Relaxed point defects in LaGeSe3 (P21/c)

Each is one defect in a periodic cell, named by the atoms that it adds and removes. Nearby atoms may have rearranged, and its site needn't be the most stable one. Unless it was free, the lattice is the bulk crystal's, which may come from another functional.

Se in place of one Ge atom (Ge11La12Se37, charge +2), loosely relaxed in r2SCAN+rVV10:
60
Lattice="-6.9491 7.9566 -0.001 -7.343 0 -9.607 -6.5551 -7.9566 9.6051" pbc="T T T"
Se -9.731 2.521 -9.019
La -7.625 0.872 -7.228
La -10.479 4.987 -7.145
Se -13.222 3.757 -6.915
Ge -11.187 0.798 -5.507
Se -9.602 2.534 -5.409
Se -8.139 -1.542 -5.307
Se -6.113 1.969 -4.53
Se -11.675 -2.61 -4.271
Se -13.059 1.555 -4.291
Ge -10.105 -0.871 -4.194
Se -11.668 5.423 -4.137
Ge -10.117 7.2 -4.059
Se -8.07 4.212 -2.75
Se -14.968 4.055 -2.744
La -13.684 -0.907 -2.498
La -10.827 -4.956 -2.436
La -6.904 -1.149 -2.371
La -10.812 2.955 -2.382
Se -9.759 -0.038 -2.03
Se -16.493 0.211 -2.044
Se -2.572 0.243 -2.037
Se -5.906 1.375 -0.908
Ge -7.492 3.128 -0.756
Ge -14.434 -4.808 -0.666
Se -11.475 -2.257 -0.62
Se -12.901 1.419 -0.604
Ge -14.493 3.154 -0.641
Se -11.481 5.479 -0.577
Se -12.828 -6.478 -0.532
Se -14.957 -1.472 0.508
Se -9.333 2.386 0.512
Se -9.444 -5.464 0.577
Se -7.966 -1.432 0.647
Ge -6.348 4.713 0.615
Se -7.96 6.445 0.584
Ge -6.39 -3.196 0.676
Se -13.271 -3.114 0.765
Se -4.292 -0.15 2.012
Se -18.212 -0.168 2.118
Se -11.309 -0.218 2.114
La -10.055 4.924 2.333
La -14.079 1.008 2.412
La -7.109 0.976 2.415
La -10.009 -2.978 2.484
Se -5.894 -4.179 2.728
Se -12.817 -4.467 3.077
Ge -10.746 -7.065 4.134
Se -9.196 2.55 4.14
Se -9.094 -5.37 4.218
Se -14.818 -1.458 4.242
Ge -10.786 0.809 4.15
Se -7.784 -1.535 4.266
Se -11.241 -2.529 5.449
Se -12.661 1.522 5.379
Ge -9.649 -0.783 5.506
Se -7.489 -3.754 6.928
La -10.334 -4.88 7.199
La -13.329 -0.978 7.209
Se -11.034 -2.415 9.058

Se in place of one Ge atom (Ge11La12Se37, charge -2), loosely relaxed in r2SCAN+rVV10:
60
Lattice="-6.9491 7.9566 -0.001 -7.343 0 -9.607 -6.5551 -7.9566 9.6051" pbc="T T T"
Se -9.854 2.49 -9.113
La -7.685 0.875 -7.282
La -10.325 5.01 -7.278
Se -13.174 3.776 -6.904
Ge -11.1 0.843 -5.474
Se -8.143 -1.571 -5.383
Se -9.51 2.59 -5.444
Se -11.63 -2.524 -4.293
Se -12.983 1.547 -4.255
Ge -10.008 -0.816 -4.161
Ge -10.047 7.208 -4.188
Se -11.585 5.402 -4.149
Se -5.989 1.392 -3.959
Se -14.931 4.14 -2.777
Se -7.964 4.186 -2.725
La -10.869 -4.866 -2.378
La -10.748 3 -2.408
La -6.737 -1.062 -2.348
La -13.643 -1.013 -2.348
Se -16.543 0.22 -2.193
Se -9.514 0.196 -2.115
Se -2.534 0.206 -2.12
Se -11.5 -2.557 -0.758
Se -12.849 1.474 -0.661
Ge -7.49 3.146 -0.681
Ge -14.469 3.181 -0.707
Se -12.933 -6.398 -0.557
Se -5.919 1.392 -0.571
Se -11.463 5.483 -0.528
Ge -14.399 -4.55 -0.404
Se -9.406 -5.51 0.485
Se -15.157 -1.186 0.479
Se -9.366 2.422 0.538
Se -7.989 6.452 0.54
Se -7.98 -1.414 0.649
Ge -6.425 -3.177 0.686
Ge -6.354 4.746 0.651
Se -13.858 -3.104 1.518
Se -11.371 -0.096 2.015
La -10.438 -2.995 2.076
Se -4.259 -0.162 2.075
Se -18.354 -0.281 2.151
La -14.168 1.001 2.35
La -7.084 0.978 2.446
La -10.042 4.943 2.372
Se -12.46 -4.907 2.738
Se -5.868 -4.197 2.707
Ge -10.83 -7.083 4.105
Se -9.211 -5.341 4.127
Ge -10.798 0.811 4.091
Se -9.19 2.553 4.12
Se -14.68 -1.477 4.244
Se -7.736 -1.54 4.259
Se -12.646 1.561 5.349
Se -11.267 -2.563 5.367
Ge -9.651 -0.83 5.384
Se -7.577 -3.714 7.078
La -10.376 -4.974 7.226
La -13.263 -0.939 7.173
Se -11.089 -2.415 9.008

Se in place of one Ge atom (Ge11La12Se37, charge -4), loosely relaxed in r2SCAN+rVV10:
60
Lattice="-6.9491 7.9566 -0.001 -7.343 0 -9.607 -6.5551 -7.9566 9.6051" pbc="T T T"
Se -9.787 2.76 -9.195
La -7.776 1.094 -7.608
La -10.228 5.047 -7.253
Se -13.136 3.779 -6.913
Ge -11.15 0.832 -5.493
Se -9.548 2.559 -5.46
Se -8.129 -1.439 -5.427
Se -11.62 -2.555 -4.304
Se -13.055 1.452 -4.272
Ge -10.023 -0.816 -4.198
Se -11.611 5.383 -4.091
Ge -10.07 7.206 -4.045
Se -5.836 1.343 -3.717
Se -14.966 4.106 -2.785
Se -7.996 4.179 -2.721
La -10.869 -4.986 -2.417
La -10.775 2.979 -2.413
La -13.642 -1.174 -2.314
La -6.794 -1.084 -2.338
Se -16.417 0.174 -2.24
Se -9.596 0.162 -2.113
Se -2.557 0.216 -1.993
Se -12.923 -6.434 -0.707
Se -11.489 -2.674 -0.744
Se -12.874 1.449 -0.685
Ge -14.502 3.147 -0.708
Ge -7.478 3.163 -0.684
Ge -14.117 -4.083 -0.522
Se -5.96 1.379 -0.544
Se -11.482 5.466 -0.533
Se -9.419 -5.57 0.498
Se -9.387 2.475 0.522
Se -8.016 -1.453 0.576
Se -14.999 -1.269 0.553
Ge -6.312 4.756 0.647
Se -7.986 6.426 0.558
Ge -6.451 -3.198 0.664
Se -13.642 -3.159 2.002
Se -11.321 -0.101 1.981
Se -4.249 -0.143 2.027
La -10.567 -3.079 2.176
Se -18.434 -0.301 2.224
La -14.149 0.936 2.352
La -7.116 0.994 2.369
La -10.052 4.976 2.369
Se -5.874 -4.212 2.681
Se -12.553 -4.967 3.227
Se -7.916 -1.518 3.94
Se -9.21 -5.432 4.116
Ge -10.788 0.805 4.064
Se -9.191 2.567 4.085
Ge -10.844 -7.156 4.177
Se -14.727 -1.463 4.361
Ge -9.637 -0.836 5.348
Se -12.654 1.565 5.289
Se -11.285 -2.528 5.379
Se -7.646 -3.685 6.645
La -10.205 -4.879 7.249
La -13.294 -0.883 7.203
Se -11.089 -2.336 9.002

Se in place of one Ge atom (Ge11La12Se37, charge +1, atomic moments summing to 0.7 μB), loosely relaxed in r2SCAN+rVV10:
60
Lattice="-6.9491 7.9566 -0.001 -7.343 0 -9.607 -6.5551 -7.9566 9.6051" pbc="T T T"
Se -9.742 2.498 -9.004
La -7.575 0.895 -7.167
La -10.481 4.997 -7.184
Se -13.236 3.783 -6.883
Ge -11.172 0.826 -5.486
Se -9.59 2.575 -5.414
Se -8.177 -1.569 -5.341
Se -13.056 1.55 -4.274
Se -6.107 1.605 -4.295
Se -11.657 -2.559 -4.207
Ge -10.071 -0.815 -4.16
Se -11.646 5.419 -4.162
Ge -10.046 7.158 -4.13
Se -14.981 4.159 -2.739
Se -8.01 4.18 -2.733
La -10.816 -4.983 -2.464
La -13.709 -0.94 -2.461
La -6.811 -1.006 -2.423
La -10.796 2.993 -2.394
Se -9.613 0.137 -2.075
Se -16.53 0.185 -2.089
Se -2.572 0.21 -2.084
Se -11.469 -2.451 -0.657
Se -5.922 1.409 -0.673
Ge -14.474 3.183 -0.678
Ge -7.515 3.155 -0.689
Ge -14.442 -4.776 -0.617
Se -12.89 1.433 -0.641
Se -11.466 5.518 -0.571
Se -12.845 -6.464 -0.546
Se -15.107 -1.343 0.479
Se -9.38 2.42 0.542
Se -9.406 -5.479 0.55
Se -7.969 -1.42 0.633
Se -7.967 6.504 0.604
Ge -6.384 -3.171 0.658
Ge -6.384 4.754 0.658
Se -13.279 -3.063 0.834
Se -18.228 -0.17 2.096
Se -11.332 -0.235 2.081
Se -4.294 -0.16 2.053
La -9.983 -3.001 2.441
La -14.114 1.002 2.368
La -7.102 0.98 2.413
La -10.053 4.947 2.364
Se -5.891 -4.179 2.708
Se -12.735 -4.421 2.835
Ge -10.765 -7.125 4.143
Ge -10.809 0.785 4.122
Se -9.217 2.532 4.139
Se -9.148 -5.392 4.205
Se -14.739 -1.519 4.208
Se -7.775 -1.549 4.263
Se -11.257 -2.572 5.432
Se -12.671 1.51 5.365
Ge -9.669 -0.826 5.461
Se -7.55 -3.76 6.966
La -10.413 -4.955 7.207
La -13.315 -0.985 7.208
Se -11.071 -2.45 9.048

Se in place of one Ge atom (Ge11La12Se37, charge -1, atomic moments summing to 0.6 μB), relaxed in r2SCAN+rVV10:
60
Lattice="-6.9491 7.9566 -0.001 -7.343 0 -9.607 -6.5551 -7.9566 9.6051" pbc="T T T"
Se -9.847 2.444 -9.076
La -10.315 5.006 -7.304
La -7.565 0.905 -7.186
Se -13.157 3.794 -6.904
Ge -11.123 0.846 -5.473
Se -8.176 -1.584 -5.36
Se -9.524 2.59 -5.44
Se -13.011 1.56 -4.262
Se -11.666 -2.509 -4.21
Se -11.597 5.382 -4.158
Ge -10.024 7.145 -4.179
Ge -10.037 -0.805 -4.143
Se -6.043 1.403 -4.078
Se -14.984 4.157 -2.755
Se -7.968 4.184 -2.723
La -10.887 -4.893 -2.389
La -6.742 -1.051 -2.376
La -13.739 -0.958 -2.366
La -10.749 2.995 -2.398
Se -16.597 0.239 -2.192
Se -9.548 0.161 -2.075
Se -2.543 0.184 -2.123
Se -12.854 1.473 -0.659
Ge -14.468 3.189 -0.7
Ge -7.494 3.162 -0.671
Se -12.917 -6.422 -0.571
Se -11.589 -2.491 -0.629
Se -5.922 1.404 -0.601
Ge -14.459 -4.65 -0.471
Se -11.443 5.498 -0.543
Se -15.177 -1.168 0.418
Se -9.404 -5.471 0.508
Se -9.37 2.434 0.548
Se -7.955 -1.405 0.637
Se -7.964 6.498 0.595
Ge -6.395 -3.171 0.669
Ge -6.359 4.767 0.658
Se -13.711 -3.071 1.283
Se -11.361 -0.166 2.025
Se -18.29 -0.266 2.122
Se -4.291 -0.17 2.087
La -10.147 -3.002 2.308
La -14.157 0.983 2.333
La -7.086 1.007 2.437
La -10.05 4.954 2.377
Se -12.372 -4.786 2.654
Se -5.885 -4.187 2.708
Ge -10.79 -7.14 4.122
Ge -10.825 0.822 4.074
Se -9.217 2.562 4.134
Se -9.173 -5.398 4.184
Se -14.683 -1.531 4.202
Se -7.785 -1.534 4.24
Se -12.671 1.546 5.345
Se -11.272 -2.577 5.377
Ge -9.698 -0.81 5.383
Se -7.59 -3.733 7.046
La -10.404 -4.993 7.208
La -13.269 -0.953 7.183
Se -11.083 -2.439 8.997

Se in place of one Ge atom (Ge11La12Se37, charge -3, atomic moments summing to 0.7 μB), loosely relaxed in r2SCAN+rVV10:
60
Lattice="-6.9491 7.9566 -0.001 -7.343 0 -9.607 -6.5551 -7.9566 9.6051" pbc="T T T"
Se -9.747 2.71 -9.156
La -7.844 0.926 -7.527
La -10.27 5.043 -7.253
Se -13.145 3.784 -6.905
Ge -11.091 0.861 -5.466
Se -8.139 -1.486 -5.419
Se -9.486 2.584 -5.437
Se -11.62 -2.548 -4.309
Se -12.994 1.548 -4.27
Ge -10.017 -0.824 -4.176
Se -11.616 5.386 -4.091
Ge -10.103 7.223 -4.084
Se -5.943 1.443 -3.835
Se -14.986 4.155 -2.764
Se -7.979 4.168 -2.712
La -10.884 -4.982 -2.418
La -13.685 -1.055 -2.412
La -10.75 2.99 -2.39
La -6.76 -1.043 -2.333
Se -16.514 0.156 -2.206
Se -9.582 0.143 -2.09
Se -2.567 0.208 -2.024
Se -11.626 -2.691 -0.772
Se -12.928 -6.508 -0.685
Se -12.883 1.47 -0.694
Ge -7.465 3.128 -0.68
Ge -14.511 3.17 -0.705
Se -5.909 1.366 -0.536
Se -11.492 5.47 -0.508
Ge -14.063 -4.267 -0.444
Se -9.439 -5.532 0.489
Se -15.075 -1.19 0.544
Se -9.355 2.43 0.539
Se -8.017 6.369 0.515
Se -8.021 -1.434 0.645
Ge -6.314 4.731 0.64
Ge -6.462 -3.192 0.688
Se -13.749 -3.02 1.846
Se -11.334 -0.072 1.965
La -10.543 -3.03 2.108
Se -4.18 -0.123 2.052
Se -18.441 -0.309 2.235
La -14.169 0.974 2.361
La -7.06 0.994 2.414
La -10.054 4.944 2.376
Se -12.474 -5.02 2.727
Se -5.882 -4.208 2.704
Ge -10.774 0.803 4.048
Se -9.215 -5.396 4.129
Se -9.168 2.549 4.113
Ge -10.877 -7.101 4.17
Se -7.734 -1.499 4.182
Se -14.742 -1.448 4.335
Se -11.268 -2.565 5.338
Ge -9.644 -0.843 5.346
Se -12.635 1.541 5.291
Se -7.559 -3.717 6.902
La -13.298 -0.922 7.174
La -10.254 -4.921 7.271
Se -11.09 -2.358 8.999
